Relaxed point defects in B (Pnnm)

Each is one defect in a periodic cell, named by the atoms that it adds and removes. Nearby atoms may have rearranged, and its site needn't be the most stable one. Unless it was free, the lattice is the bulk crystal's, which may come from another functional.

Li in place of one B atom (B111Li, charge -1, atomic moments summing to 0.6 μB), loosely relaxed in r2SCAN:
112
Lattice="10.0631 0 0 5.0315 -5.5995 -6.9355 5.0315 5.5995 -6.9355" pbc="T T T"
B 11.797 -0.517 -11.834
B 16.849 -0.512 -11.846
B 13.342 0.537 -11.837
B 18.378 0.526 -11.811
B 8.36 -1.217 -11.256
B 13.381 -1.221 -11.27
B 11.755 1.229 -11.263
B 16.802 1.23 -11.251
B 9.205 -2.687 -10.426
B 14.23 -2.704 -10.433
B 11.825 -1.523 -10.405
B 16.86 -1.526 -10.421
B 15.915 -0.053 -10.41
B 10.877 -0.044 -10.382
B 14.262 0.04 -10.404
B 13.323 1.519 -10.39
B 10.908 2.687 -10.393
B 15.942 2.684 -10.415
B 9.217 0.043 -10.349
B 8.278 1.504 -10.339
B 8.336 -1.257 -9.521
B 13.381 -1.244 -9.538
B 11.772 1.23 -9.527
B 16.773 1.211 -9.511
B 6.696 -0.601 -8.982
B 11.807 -0.535 -8.96
B 13.349 0.512 -8.959
B 8.271 0.494 -8.858
B 10.821 -3.314 -8.383
B 15.826 -3.336 -8.38
B 9.293 -2.273 -8.386
B 14.301 -2.316 -8.379
B 10.867 2.308 -8.367
B 15.855 2.283 -8.394
B 14.336 3.338 -8.389
B 9.301 3.351 -8.382
B 5.782 -1.618 -7.871
B 14.268 -4.056 -7.813
B 9.235 -4.018 -7.803
B 10.898 -1.577 -7.804
B 14.273 1.577 -7.802
B 9.31 1.663 -7.82
B 5.852 4.041 -7.809
B 10.887 4.053 -7.807
B 8.405 -5.468 -6.944
B 13.443 -5.48 -6.945
B 5.775 -4.321 -6.937
B 10.809 -4.312 -6.936
B 11.751 -2.856 -6.935
B 6.696 -2.798 -6.938
B 13.394 -2.775 -6.936
B 8.359 -2.715 -6.939
B 9.349 -1.267 -6.939
B 14.366 -1.288 -6.936
Li 6.948 -0.323 -6.935
B 11.746 -0.108 -6.931
B 13.443 0.104 -6.943
B 8.793 0.267 -6.942
B 10.823 1.291 -6.938
B 5.717 1.384 -6.933
B 6.732 2.747 -6.935
B 11.78 2.8 -6.939
B 8.389 2.873 -6.936
B 13.417 2.866 -6.939
B 9.326 4.345 -6.936
B 14.357 4.323 -6.939
B 6.7 5.497 -6.931
B 11.734 5.497 -6.938
B 14.268 -4.058 -6.059
B 9.233 -4.017 -6.068
B 10.897 -1.577 -6.075
B 14.27 1.579 -6.067
B 9.308 1.662 -6.052
B 5.851 4.042 -6.069
B 10.888 4.053 -6.069
B 5.783 -1.619 -6.004
B 5.766 -3.339 -5.494
B 10.82 -3.315 -5.49
B 4.242 -2.321 -5.494
B 9.29 -2.271 -5.49
B 5.788 2.286 -5.477
B 10.87 2.306 -5.507
B 4.271 3.339 -5.487
B 9.303 3.346 -5.493
B 8.272 0.499 -5.017
B 6.696 -0.598 -4.893
B 11.811 -0.529 -4.917
B 13.353 0.519 -4.913
B 8.337 -1.26 -4.354
B 6.71 1.211 -4.364
B 3.319 -1.242 -4.335
B 11.772 1.231 -4.348
B 4.166 -2.703 -3.451
B 6.796 -1.526 -3.453
B 11.825 -1.523 -3.475
B 5.852 -0.053 -3.463
B 4.199 0.041 -3.469
B 9.217 0.043 -3.528
B 10.877 -0.044 -3.494
B 3.26 1.52 -3.478
B 8.279 1.504 -3.535
B 5.879 2.683 -3.468
B 10.908 2.687 -3.468
B 9.206 -2.688 -3.437
B 3.317 -1.221 -2.603
B 8.362 -1.217 -2.621
B 6.739 1.231 -2.625
B 11.754 1.227 -2.613
B 8.314 0.522 -2.064
B 1.73 -0.523 -2.041
B 6.786 -0.514 -2.029
B 3.275 0.531 -2.036

Li in place of one B atom (B111Li, charge +1, atomic moments summing to 0.6 μB), loosely relaxed in r2SCAN:
112
Lattice="10.0631 0 0 5.0315 -5.5995 -6.9355 5.0315 5.5995 -6.9355" pbc="T T T"
B 16.841 -0.517 -11.853
B 11.789 -0.519 -11.84
B 13.332 0.531 -11.842
B 18.384 0.529 -11.836
B 8.349 -1.227 -11.271
B 13.372 -1.221 -11.266
B 11.751 1.228 -11.269
B 16.798 1.226 -11.269
B 9.195 -2.689 -10.429
B 14.223 -2.686 -10.381
B 11.821 -1.523 -10.404
B 16.861 -1.525 -10.419
B 9.224 0.037 -10.388
B 10.875 -0.045 -10.393
B 14.258 0.046 -10.407
B 15.91 -0.045 -10.419
B 8.279 1.522 -10.385
B 13.309 1.523 -10.399
B 10.904 2.692 -10.447
B 15.944 2.683 -10.397
B 8.335 -1.234 -9.532
B 13.378 -1.23 -9.533
B 11.756 1.231 -9.53
B 16.779 1.21 -9.528
B 6.707 -0.568 -8.977
B 11.803 -0.527 -8.962
B 13.343 0.519 -8.964
B 8.286 0.501 -8.948
B 10.833 -3.339 -8.381
B 15.83 -3.314 -8.378
B 9.297 -2.291 -8.392
B 14.311 -2.297 -8.377
B 10.829 2.318 -8.403
B 15.847 2.285 -8.385
B 14.31 3.33 -8.379
B 9.296 3.376 -8.393
B 5.798 -1.575 -7.855
B 9.229 1.681 -7.879
B 9.236 -4.021 -7.81
B 14.271 -4.042 -7.806
B 10.906 -1.62 -7.818
B 14.268 1.572 -7.813
B 5.829 4.036 -7.812
B 10.871 4.042 -7.809
B 8.39 -5.47 -6.941
B 13.436 -5.476 -6.94
B 5.773 -4.311 -6.938
B 10.795 -4.334 -6.938
B 11.759 -2.881 -6.938
B 6.696 -2.786 -6.937
B 13.402 -2.763 -6.937
B 8.361 -2.731 -6.937
B 9.394 -1.333 -6.937
B 14.361 -1.271 -6.936
Li 7.243 -0.39 -6.936
B 11.724 -0.131 -6.933
B 13.421 0.112 -6.942
B 9.223 0.283 -6.946
B 10.753 1.275 -6.938
B 5.715 1.351 -6.939
B 6.71 2.755 -6.938
B 11.731 2.757 -6.937
B 13.392 2.835 -6.937
B 8.364 2.883 -6.937
B 9.308 4.344 -6.936
B 14.336 4.316 -6.936
B 6.687 5.5 -6.932
B 11.723 5.479 -6.934
B 9.237 -4.021 -6.062
B 14.271 -4.042 -6.065
B 10.905 -1.62 -6.059
B 14.269 1.571 -6.06
B 5.829 4.035 -6.065
B 10.871 4.04 -6.067
B 5.799 -1.575 -6.02
B 9.228 1.677 -5.993
B 5.769 -3.318 -5.496
B 10.836 -3.343 -5.493
B 4.25 -2.301 -5.497
B 9.3 -2.294 -5.483
B 5.787 2.279 -5.49
B 10.83 2.312 -5.472
B 4.25 3.325 -5.495
B 9.298 3.371 -5.482
B 6.708 -0.566 -4.898
B 11.805 -0.524 -4.912
B 8.288 0.506 -4.925
B 13.345 0.521 -4.911
B 3.315 -1.23 -4.339
B 8.334 -1.232 -4.339
B 6.715 1.21 -4.349
B 11.755 1.231 -4.347
B 4.161 -2.686 -3.503
B 9.195 -2.688 -3.459
B 6.798 -1.525 -3.456
B 11.821 -1.523 -3.47
B 4.194 0.046 -3.468
B 5.846 -0.045 -3.455
B 9.224 0.037 -3.486
B 10.875 -0.045 -3.481
B 3.246 1.523 -3.475
B 8.278 1.522 -3.488
B 5.882 2.683 -3.463
B 10.905 2.692 -3.418
B 3.309 -1.221 -2.606
B 8.349 -1.228 -2.601
B 6.734 1.226 -2.608
B 11.752 1.228 -2.608
B 1.724 -0.522 -2.034
B 6.775 -0.521 -2.021
B 3.267 0.528 -2.033
B 8.319 0.525 -2.038

Li in place of one B atom (B111Li, charge -2), loosely relaxed in r2SCAN:
112
Lattice="10.0631 0 0 5.0315 -5.5995 -6.9355 5.0315 5.5995 -6.9355" pbc="T T T"
B 11.825 -0.531 -11.838
B 16.847 -0.513 -11.838
B 13.343 0.527 -11.847
B 18.358 0.566 -11.836
B 8.359 -1.204 -11.268
B 13.402 -1.235 -11.27
B 11.755 1.237 -11.311
B 16.784 1.243 -11.269
B 9.206 -2.685 -10.425
B 14.238 -2.681 -10.373
B 11.827 -1.517 -10.412
B 16.867 -1.507 -10.393
B 10.882 -0.033 -10.412
B 15.917 -0.041 -10.402
B 9.224 0.067 -10.401
B 14.261 0.052 -10.411
B 8.278 1.538 -10.391
B 13.314 1.53 -10.415
B 15.936 -2.874 -10.268
B 15.93 2.706 -10.347
B 11.758 1.243 -9.552
B 8.356 -1.209 -9.529
B 13.38 -1.224 -9.535
B 16.784 1.232 -9.523
B 6.771 -0.515 -8.959
B 11.802 -0.521 -8.973
B 8.31 0.54 -8.958
B 13.344 0.535 -8.974
B 10.818 -3.313 -8.388
B 15.829 -3.301 -8.368
B 9.285 -2.258 -8.385
B 14.308 -2.295 -8.373
B 10.837 2.277 -8.385
B 15.817 2.279 -8.405
B 9.324 3.338 -8.378
B 14.359 3.349 -8.408
B 9.242 -4.025 -7.8
B 14.236 -3.994 -7.821
B 5.85 -1.584 -7.804
B 10.863 -1.555 -7.81
B 14.266 1.547 -7.785
B 9.268 1.575 -7.803
B 10.923 4.036 -7.804
B 5.79 4.129 -7.82
Li 5.876 -4.852 -6.959
B 8.468 -5.505 -6.925
B 13.482 -5.415 -6.941
B 10.804 -4.298 -6.941
B 6.71 -2.859 -6.938
B 11.729 -2.825 -6.939
B 8.363 -2.745 -6.938
B 13.373 -2.749 -6.936
B 9.313 -1.273 -6.938
B 14.353 -1.299 -6.933
B 6.708 -0.106 -6.937
B 11.748 -0.101 -6.928
B 8.412 0.126 -6.939
B 13.473 0.1 -6.934
B 5.793 1.302 -6.943
B 10.834 1.293 -6.939
B 11.779 2.755 -6.941
B 6.744 2.855 -6.926
B 8.406 2.871 -6.928
B 13.413 2.863 -6.944
B 9.395 4.319 -6.93
B 14.304 4.335 -6.936
B 11.752 5.539 -6.931
B 7.078 4.75 -6.848
B 9.248 -4.022 -6.072
B 14.239 -3.997 -6.053
B 5.85 -1.586 -6.07
B 10.862 -1.558 -6.071
B 14.273 1.543 -6.085
B 9.271 1.572 -6.066
B 10.926 4.034 -6.07
B 5.764 4.095 -6.044
B 5.771 -3.311 -5.509
B 10.822 -3.317 -5.491
B 4.248 -2.303 -5.498
B 9.288 -2.262 -5.492
B 5.751 2.262 -5.463
B 10.848 2.271 -5.492
B 4.278 3.34 -5.464
B 9.341 3.33 -5.484
B 6.768 -0.519 -4.912
B 11.808 -0.513 -4.91
B 8.309 0.54 -4.918
B 13.349 0.534 -4.895
B 6.715 1.224 -4.351
B 3.314 -1.223 -4.332
B 8.354 -1.212 -4.344
B 11.759 1.247 -4.33
B 5.872 -2.877 -3.584
B 4.173 -2.678 -3.508
B 9.208 -2.684 -3.454
B 6.805 -1.511 -3.477
B 11.821 -1.512 -3.475
B 4.194 0.049 -3.455
B 5.851 -0.046 -3.466
B 10.88 -0.028 -3.479
B 9.223 0.066 -3.48
B 3.248 1.529 -3.454
B 8.277 1.535 -3.484
B 5.869 2.702 -3.516
B 3.321 -1.228 -2.59
B 8.362 -1.205 -2.604
B 6.722 1.24 -2.609
B 11.75 1.234 -2.566
B 1.728 -0.531 -2.048
B 6.784 -0.519 -2.032
B 3.265 0.521 -2.021
B 8.295 0.562 -2.039

Li in place of one B atom (B111Li, charge +4), loosely relaxed in r2SCAN:
112
Lattice="10.0631 0 0 5.0315 -5.5995 -6.9355 5.0315 5.5995 -6.9355" pbc="T T T"
B 16.851 -0.502 -11.856
B 13.346 0.536 -11.861
B 18.345 0.528 -11.883
B 11.829 -0.559 -11.844
B 8.356 -1.218 -11.279
B 13.411 -1.217 -11.263
B 11.743 1.218 -11.338
B 16.789 1.241 -11.289
B 9.195 -2.668 -10.356
B 11.823 -1.528 -10.394
B 16.875 -1.505 -10.418
B 10.883 -0.053 -10.423
B 15.917 -0.034 -10.409
B 9.235 0.053 -10.425
B 14.264 0.073 -10.415
B 8.297 1.544 -10.442
B 13.317 1.545 -10.427
B 10.983 2.676 -10.424
B 15.952 2.678 -10.432
B 14.183 -2.639 -10.326
B 11.752 1.225 -9.563
B 16.799 1.249 -9.551
B 8.356 -1.203 -9.54
B 13.376 -1.193 -9.528
B 6.773 -0.499 -8.97
B 11.797 -0.519 -8.967
B 8.322 0.555 -8.981
B 13.34 0.55 -8.972
B 15.803 -3.251 -8.462
B 10.832 -3.304 -8.385
B 9.285 -2.277 -8.385
B 14.312 -2.228 -8.396
B 10.828 2.287 -8.405
B 15.85 2.288 -8.398
B 9.328 3.337 -8.42
B 14.314 3.322 -8.391
B 5.819 4.039 -7.863
B 9.259 -4.028 -7.808
B 14.237 -3.939 -7.837
B 10.871 -1.564 -7.817
B 5.838 -1.536 -7.812
B 9.228 1.591 -7.81
B 14.287 1.59 -7.813
B 10.925 4.019 -7.817
B 8.498 -5.474 -6.961
Li 6.01 -4.962 -7.007
B 13.427 0.163 -6.952
B 13.658 -5.323 -6.941
B 10.842 -4.296 -6.943
B 6.675 -2.812 -6.945
B 8.369 -2.776 -6.945
B 11.743 -2.828 -6.943
B 13.405 -2.696 -6.937
B 9.309 -1.283 -6.943
B 14.353 -1.223 -6.94
B 6.703 -0.102 -6.93
B 11.705 -0.107 -6.93
B 8.412 0.119 -6.946
B 5.778 1.284 -6.938
B 10.796 1.286 -6.933
B 6.698 2.799 -6.935
B 11.769 2.752 -6.938
B 8.415 2.906 -6.922
B 13.417 2.869 -6.938
B 9.408 4.347 -6.935
B 14.377 4.356 -6.938
B 11.699 5.462 -6.941
B 7.29 4.527 -6.76
B 9.261 -4.03 -6.071
B 14.251 -3.941 -6.05
B 10.869 -1.566 -6.073
B 5.836 -1.54 -6.078
B 9.233 1.59 -6.052
B 14.278 1.585 -6.056
B 10.929 4.023 -6.062
B 5.789 4.002 -6.012
B 5.763 -3.269 -5.462
B 10.834 -3.307 -5.498
B 9.283 -2.281 -5.501
B 4.258 -2.234 -5.485
B 5.771 2.268 -5.473
B 10.837 2.289 -5.463
B 4.239 3.312 -5.475
B 9.347 3.33 -5.44
B 6.773 -0.5 -4.908
B 11.806 -0.513 -4.926
B 13.344 0.55 -4.899
B 8.318 0.551 -4.901
B 3.314 -1.199 -4.343
B 8.354 -1.209 -4.337
B 6.733 1.243 -4.329
B 11.759 1.218 -4.327
B 9.198 -2.667 -3.518
B 4.134 -2.641 -3.538
B 6.809 -1.51 -3.465
B 11.819 -1.522 -3.499
B 10.88 -0.054 -3.483
B 5.85 -0.04 -3.465
B 4.194 0.062 -3.452
B 9.233 0.05 -3.463
B 11.016 2.664 -3.455
B 3.254 1.541 -3.428
B 8.297 1.538 -3.437
B 5.891 2.673 -3.438
B 3.322 -1.221 -2.6
B 8.359 -1.22 -2.597
B 6.723 1.236 -2.593
B 11.724 1.199 -2.545
B 1.71 -0.568 -2.053
B 6.785 -0.513 -2.024
B 3.257 0.503 -2.003
B 8.281 0.516 -1.999

Li in place of one B atom (B111Li, charge +3, atomic moments summing to 0.7 μB), loosely relaxed in r2SCAN:
112
Lattice="10.0631 0 0 5.0315 -5.5995 -6.9355 5.0315 5.5995 -6.9355" pbc="T T T"
B 16.838 -0.511 -11.853
B 13.341 0.527 -11.861
B 18.335 0.521 -11.881
B 11.825 -0.562 -11.844
B 8.342 -1.227 -11.276
B 13.401 -1.228 -11.264
B 11.742 1.217 -11.333
B 16.781 1.235 -11.288
B 10.952 2.684 -10.452
B 9.19 -2.681 -10.354
B 11.823 -1.531 -10.397
B 16.861 -1.51 -10.409
B 10.876 -0.056 -10.428
B 9.229 0.046 -10.427
B 15.907 -0.036 -10.409
B 14.257 0.064 -10.415
B 8.289 1.54 -10.446
B 13.307 1.538 -10.43
B 15.942 2.683 -10.439
B 14.21 -2.66 -10.35
B 11.748 1.226 -9.57
B 16.793 1.248 -9.556
B 8.346 -1.209 -9.542
B 13.373 -1.203 -9.532
B 6.766 -0.499 -8.969
B 11.791 -0.522 -8.973
B 13.331 0.542 -8.977
B 8.316 0.552 -8.985
B 10.825 -3.312 -8.387
B 15.81 -3.258 -8.441
B 9.274 -2.282 -8.385
B 14.313 -2.231 -8.394
B 10.819 2.282 -8.409
B 15.843 2.286 -8.401
B 9.317 3.337 -8.419
B 14.306 3.322 -8.395
B 5.813 4.037 -7.868
B 9.252 -4.034 -7.81
B 14.244 -3.944 -7.839
B 10.864 -1.569 -7.82
B 5.83 -1.548 -7.814
B 9.224 1.587 -7.819
B 14.279 1.586 -7.818
B 10.915 4.019 -7.823
B 8.491 -5.479 -6.964
Li 5.991 -4.969 -7.008
B 6.656 -2.839 -6.952
B 13.42 0.155 -6.952
B 13.639 -5.327 -6.942
B 10.837 -4.302 -6.943
B 8.357 -2.785 -6.943
B 11.737 -2.834 -6.944
B 13.404 -2.705 -6.938
B 9.299 -1.289 -6.944
B 14.346 -1.235 -6.94
B 6.693 -0.114 -6.941
B 11.699 -0.106 -6.931
B 8.403 0.115 -6.949
B 5.77 1.279 -6.942
B 10.787 1.287 -6.946
B 11.758 2.747 -6.945
B 6.691 2.796 -6.94
B 8.408 2.904 -6.927
B 13.409 2.866 -6.943
B 9.396 4.338 -6.94
B 14.371 4.354 -6.943
B 11.713 5.464 -6.94
B 7.288 4.523 -6.76
B 9.253 -4.037 -6.072
B 5.833 -1.556 -6.074
B 10.862 -1.569 -6.075
B 9.229 1.587 -6.055
B 14.27 1.582 -6.06
B 10.918 4.019 -6.064
B 14.254 -3.949 -6.039
B 5.782 3.999 -6.015
B 5.748 -3.277 -5.454
B 10.827 -3.312 -5.5
B 9.274 -2.285 -5.503
B 4.25 -2.234 -5.489
B 5.764 2.264 -5.477
B 10.838 2.276 -5.481
B 4.229 3.313 -5.481
B 9.337 3.327 -5.454
B 6.762 -0.506 -4.911
B 11.798 -0.507 -4.927
B 8.31 0.548 -4.903
B 13.337 0.548 -4.898
B 3.306 -1.201 -4.345
B 8.343 -1.213 -4.34
B 6.725 1.238 -4.331
B 11.751 1.232 -4.327
B 4.141 -2.651 -3.551
B 9.191 -2.675 -3.523
B 6.797 -1.514 -3.47
B 11.814 -1.521 -3.504
B 5.839 -0.043 -3.467
B 9.226 0.047 -3.468
B 10.871 -0.048 -3.487
B 4.187 0.058 -3.456
B 3.239 1.533 -3.433
B 8.286 1.536 -3.441
B 5.88 2.678 -3.444
B 10.951 2.688 -3.411
B 3.313 -1.228 -2.606
B 8.349 -1.225 -2.604
B 6.717 1.231 -2.599
B 11.724 1.206 -2.559
B 1.703 -0.565 -2.061
B 6.776 -0.516 -2.029
B 3.247 0.497 -2.01
B 8.276 0.515 -2.009

Ni in place of one B atom (B111Ni, charge -1), loosely relaxed in r2SCAN:
112
Lattice="10.0631 0 0 5.0315 -5.5995 -6.9355 5.0315 5.5995 -6.9355" pbc="T T T"
B 11.798 -0.519 -11.832
B 16.852 -0.509 -11.844
B 13.341 0.536 -11.838
B 18.374 0.521 -11.824
B 8.364 -1.219 -11.26
B 13.382 -1.221 -11.269
B 11.758 1.229 -11.262
B 16.798 1.237 -11.265
B 9.207 -2.682 -10.426
B 14.231 -2.695 -10.423
B 11.823 -1.517 -10.397
B 16.858 -1.515 -10.406
B 10.88 -0.039 -10.385
B 14.267 0.043 -10.405
B 15.921 -0.042 -10.406
B 9.223 0.054 -10.365
B 8.287 1.514 -10.367
B 13.326 1.522 -10.392
B 10.91 2.694 -10.402
B 15.944 2.692 -10.442
B 8.348 -1.245 -9.535
B 13.38 -1.24 -9.538
B 11.777 1.233 -9.529
B 16.776 1.252 -9.543
B 6.715 -0.559 -8.968
B 11.807 -0.525 -8.958
B 13.359 0.514 -8.962
B 8.283 0.526 -8.897
B 10.808 -3.308 -8.382
B 15.823 -3.343 -8.383
B 9.284 -2.263 -8.391
B 14.28 -2.321 -8.379
B 10.865 2.305 -8.374
B 15.875 2.277 -8.401
B 14.354 3.322 -8.389
B 9.31 3.353 -8.381
B 5.749 -1.642 -7.874
B 14.262 -4.063 -7.812
B 9.221 -4.014 -7.803
B 10.877 -1.566 -7.805
B 14.319 1.535 -7.801
B 9.304 1.649 -7.822
B 5.859 4.028 -7.81
B 10.898 4.047 -7.81
B 8.406 -5.471 -6.941
B 13.436 -5.491 -6.941
B 5.768 -4.337 -6.937
B 10.795 -4.308 -6.937
B 6.678 -2.822 -6.938
B 11.73 -2.847 -6.936
B 13.375 -2.795 -6.936
B 8.345 -2.712 -6.939
B 9.325 -1.262 -6.939
B 14.334 -1.317 -6.936
Ni 6.876 -0.322 -6.934
B 11.739 -0.105 -6.933
B 13.439 0.094 -6.943
B 8.684 0.268 -6.942
B 5.831 1.299 -6.933
B 10.837 1.3 -6.938
B 6.746 2.736 -6.935
B 11.788 2.78 -6.938
B 13.443 2.831 -6.938
B 8.4 2.876 -6.936
B 9.337 4.345 -6.936
B 14.36 4.303 -6.938
B 6.697 5.483 -6.932
B 11.723 5.502 -6.937
B 14.262 -4.064 -6.061
B 9.221 -4.013 -6.069
B 10.876 -1.565 -6.075
B 14.317 1.537 -6.069
B 9.302 1.648 -6.05
B 5.857 4.029 -6.068
B 10.899 4.047 -6.066
B 5.749 -1.643 -6.002
B 5.763 -3.346 -5.491
B 10.808 -3.309 -5.493
B 4.22 -2.326 -5.495
B 9.283 -2.262 -5.485
B 5.809 2.28 -5.471
B 10.868 2.302 -5.501
B 4.289 3.322 -5.486
B 9.312 3.349 -5.493
B 8.283 0.53 -4.979
B 6.716 -0.556 -4.905
B 11.811 -0.519 -4.919
B 13.363 0.52 -4.911
B 3.317 -1.238 -4.335
B 8.347 -1.249 -4.339
B 11.777 1.235 -4.347
B 6.714 1.251 -4.332
B 4.168 -2.695 -3.46
B 6.795 -1.515 -3.467
B 11.824 -1.516 -3.482
B 4.203 0.043 -3.468
B 5.858 -0.042 -3.467
B 10.88 -0.039 -3.492
B 9.223 0.054 -3.512
B 3.264 1.523 -3.477
B 8.288 1.513 -3.509
B 10.909 2.695 -3.461
B 9.208 -2.684 -3.441
B 5.881 2.69 -3.438
B 3.318 -1.222 -2.604
B 8.366 -1.22 -2.615
B 6.737 1.238 -2.611
B 11.758 1.227 -2.615
B 8.311 0.518 -2.05
B 1.732 -0.525 -2.044
B 6.789 -0.513 -2.03
B 3.275 0.531 -2.035

Ni in place of one B atom (B111Ni, charge +1), loosely relaxed in r2SCAN:
112
Lattice="10.0631 0 0 5.0315 -5.5995 -6.9355 5.0315 5.5995 -6.9355" pbc="T T T"
B 11.8 -0.527 -11.834
B 16.842 -0.526 -11.84
B 13.343 0.522 -11.841
B 18.387 0.521 -11.828
B 8.365 -1.231 -11.264
B 13.382 -1.228 -11.265
B 11.76 1.217 -11.264
B 16.808 1.23 -11.271
B 9.204 -2.697 -10.42
B 14.233 -2.692 -10.418
B 11.83 -1.525 -10.396
B 16.87 -1.535 -10.398
B 9.235 0.033 -10.379
B 10.885 -0.049 -10.386
B 14.266 0.039 -10.403
B 15.916 -0.036 -10.41
B 8.286 1.519 -10.368
B 13.321 1.515 -10.399
B 10.915 2.68 -10.419
B 15.951 2.684 -10.421
B 8.353 -1.241 -9.538
B 13.384 -1.24 -9.533
B 11.774 1.225 -9.529
B 16.787 1.228 -9.542
B 6.739 -0.541 -8.967
B 11.81 -0.531 -8.956
B 13.356 0.511 -8.962
B 8.287 0.505 -8.899
B 10.828 -3.329 -8.374
B 15.831 -3.343 -8.385
B 9.294 -2.285 -8.382
B 14.291 -2.317 -8.383
B 10.856 2.293 -8.381
B 15.87 2.282 -8.387
B 14.335 3.321 -8.378
B 9.311 3.352 -8.383
B 5.765 -1.639 -7.891
B 14.272 -4.059 -7.808
B 9.238 -4.026 -7.807
B 10.889 -1.593 -7.811
B 14.3 1.547 -7.809
B 9.279 1.648 -7.838
B 5.846 4.027 -7.813
B 10.893 4.034 -7.811
B 8.404 -5.479 -6.939
B 13.45 -5.487 -6.939
B 5.776 -4.334 -6.936
B 10.797 -4.329 -6.937
B 11.745 -2.862 -6.936
B 6.69 -2.813 -6.935
B 13.394 -2.782 -6.935
B 8.361 -2.739 -6.934
B 9.359 -1.298 -6.934
B 14.348 -1.305 -6.934
Ni 6.885 -0.314 -6.934
B 11.739 -0.118 -6.931
B 13.432 0.091 -6.94
B 8.774 0.249 -6.937
B 5.786 1.312 -6.937
B 10.81 1.27 -6.936
B 6.733 2.751 -6.937
B 11.767 2.758 -6.935
B 13.429 2.826 -6.935
B 8.39 2.876 -6.936
B 9.33 4.337 -6.935
B 14.361 4.302 -6.935
B 6.701 5.488 -6.932
B 11.72 5.478 -6.93
B 14.271 -4.06 -6.059
B 9.238 -4.027 -6.061
B 10.89 -1.594 -6.061
B 14.301 1.546 -6.06
B 5.847 4.026 -6.059
B 10.893 4.033 -6.062
B 5.765 -1.639 -5.983
B 9.278 1.647 -6.03
B 5.77 -3.347 -5.486
B 10.831 -3.333 -5.496
B 4.229 -2.321 -5.487
B 9.297 -2.289 -5.488
B 5.81 2.277 -5.485
B 10.857 2.289 -5.489
B 4.275 3.317 -5.492
B 9.313 3.349 -5.488
B 8.289 0.509 -4.971
B 6.742 -0.535 -4.905
B 11.812 -0.529 -4.914
B 13.358 0.513 -4.91
B 3.321 -1.241 -4.334
B 8.353 -1.24 -4.33
B 6.724 1.23 -4.331
B 11.773 1.224 -4.345
B 4.171 -2.693 -3.46
B 9.204 -2.696 -3.466
B 6.807 -1.534 -3.477
B 11.83 -1.526 -3.474
B 4.203 0.038 -3.469
B 5.853 -0.037 -3.462
B 9.236 0.032 -3.49
B 10.886 -0.05 -3.484
B 3.258 1.514 -3.473
B 8.286 1.52 -3.5
B 5.889 2.685 -3.433
B 10.916 2.679 -3.446
B 3.32 -1.228 -2.602
B 8.364 -1.232 -2.605
B 6.745 1.229 -2.602
B 11.762 1.217 -2.61
B 1.735 -0.53 -2.036
B 6.776 -0.529 -2.032
B 3.278 0.519 -2.03
B 8.322 0.517 -2.043

Ni in place of one B atom (B111Ni, charge +3), loosely relaxed in r2SCAN:
112
Lattice="10.0631 0 0 5.0315 -5.5995 -6.9355 5.0315 5.5995 -6.9355" pbc="T T T"
B 18.372 0.527 -11.855
B 11.84 -0.535 -11.806
B 16.842 -0.498 -11.841
B 13.353 0.537 -11.829
B 8.355 -1.213 -11.27
B 11.763 1.23 -11.301
B 16.8 1.238 -11.276
B 13.411 -1.23 -11.242
B 9.203 -2.672 -10.361
B 11.836 -1.531 -10.386
B 16.883 -1.506 -10.414
B 10.885 -0.043 -10.403
B 15.922 -0.035 -10.401
B 9.24 0.052 -10.413
B 14.272 0.058 -10.394
B 8.297 1.536 -10.419
B 13.324 1.542 -10.398
B 10.945 2.683 -10.353
B 15.954 2.68 -10.41
B 14.214 -2.677 -10.294
B 8.358 -1.207 -9.535
B 13.376 -1.201 -9.516
B 11.763 1.236 -9.539
B 16.806 1.244 -9.539
B 6.778 -0.5 -8.969
B 11.796 -0.517 -8.959
B 8.326 0.543 -8.97
B 13.349 0.543 -8.956
B 15.782 -3.179 -8.589
B 10.85 -3.319 -8.382
B 9.309 -2.271 -8.39
B 14.276 -2.236 -8.377
B 10.824 2.297 -8.37
B 15.854 2.298 -8.384
B 9.299 3.332 -8.398
B 14.309 3.333 -8.379
B 14.222 -3.994 -7.86
B 9.28 -4.026 -7.811
B 10.89 -1.568 -7.812
B 5.839 -1.541 -7.823
B 9.241 1.582 -7.796
B 14.29 1.594 -7.802
B 5.817 4.061 -7.837
B 10.879 4.059 -7.81
Ni 5.99 -4.686 -7.303
B 8.461 -5.394 -6.961
B 6.732 -2.827 -7.001
B 8.399 -2.755 -6.963
B 13.482 -5.409 -6.938
B 10.845 -4.312 -6.937
B 11.755 -2.842 -6.938
B 13.416 -2.741 -6.921
B 9.333 -1.277 -6.945
B 14.363 -1.257 -6.925
B 6.704 -0.107 -6.925
B 11.726 -0.1 -6.923
B 8.411 0.112 -6.944
B 13.45 0.151 -6.944
B 5.779 1.291 -6.931
B 10.804 1.293 -6.916
B 6.717 2.813 -6.927
B 11.749 2.787 -6.919
B 8.385 2.865 -6.918
B 13.406 2.875 -6.929
B 9.309 4.334 -6.934
B 14.362 4.356 -6.93
B 11.75 5.48 -6.935
B 7.137 4.78 -6.685
B 9.265 -4.023 -6.063
B 14.297 -4.031 -6.085
B 5.85 -1.595 -6.086
B 10.882 -1.573 -6.073
B 10.879 4.071 -6.056
B 9.237 1.583 -6.049
B 14.281 1.589 -6.05
B 5.785 3.999 -5.99
B 5.825 -3.377 -5.555
B 10.841 -3.315 -5.493
B 4.281 -2.295 -5.492
B 9.291 -2.278 -5.503
B 5.778 2.272 -5.469
B 10.813 2.318 -5.458
B 4.236 3.323 -5.468
B 9.305 3.337 -5.454
B 6.778 -0.527 -4.915
B 11.818 -0.52 -4.929
B 8.315 0.534 -4.913
B 13.353 0.536 -4.9
B 3.32 -1.224 -4.334
B 8.356 -1.224 -4.342
B 6.734 1.23 -4.339
B 11.773 1.209 -4.343
B 4.173 -2.678 -3.517
B 9.205 -2.672 -3.493
B 6.808 -1.523 -3.473
B 11.821 -1.521 -3.496
B 5.853 -0.051 -3.479
B 10.879 -0.053 -3.506
B 4.206 0.041 -3.462
B 9.233 0.044 -3.48
B 8.292 1.523 -3.458
B 11 2.667 -3.512
B 3.266 1.531 -3.435
B 5.893 2.675 -3.444
B 3.316 -1.223 -2.594
B 8.356 -1.223 -2.6
B 6.729 1.222 -2.606
B 11.743 1.205 -2.575
B 1.691 -0.539 -2.058
B 6.768 -0.523 -2.042
B 3.285 0.506 -2.024
B 8.29 0.509 -2.037
